Relaxed crystal structures

LiV3Se4 (P-43m), relaxed in r2SCAN:
{"group": "P-43m", "cell": {"a": 5.742}, "sites": [["Li", "1a", 0, 0, 0], ["V", "3c", 0, 0.5, 0.5], ["Se", "4e", 0.2514, 0.2514, 0.2514]]}
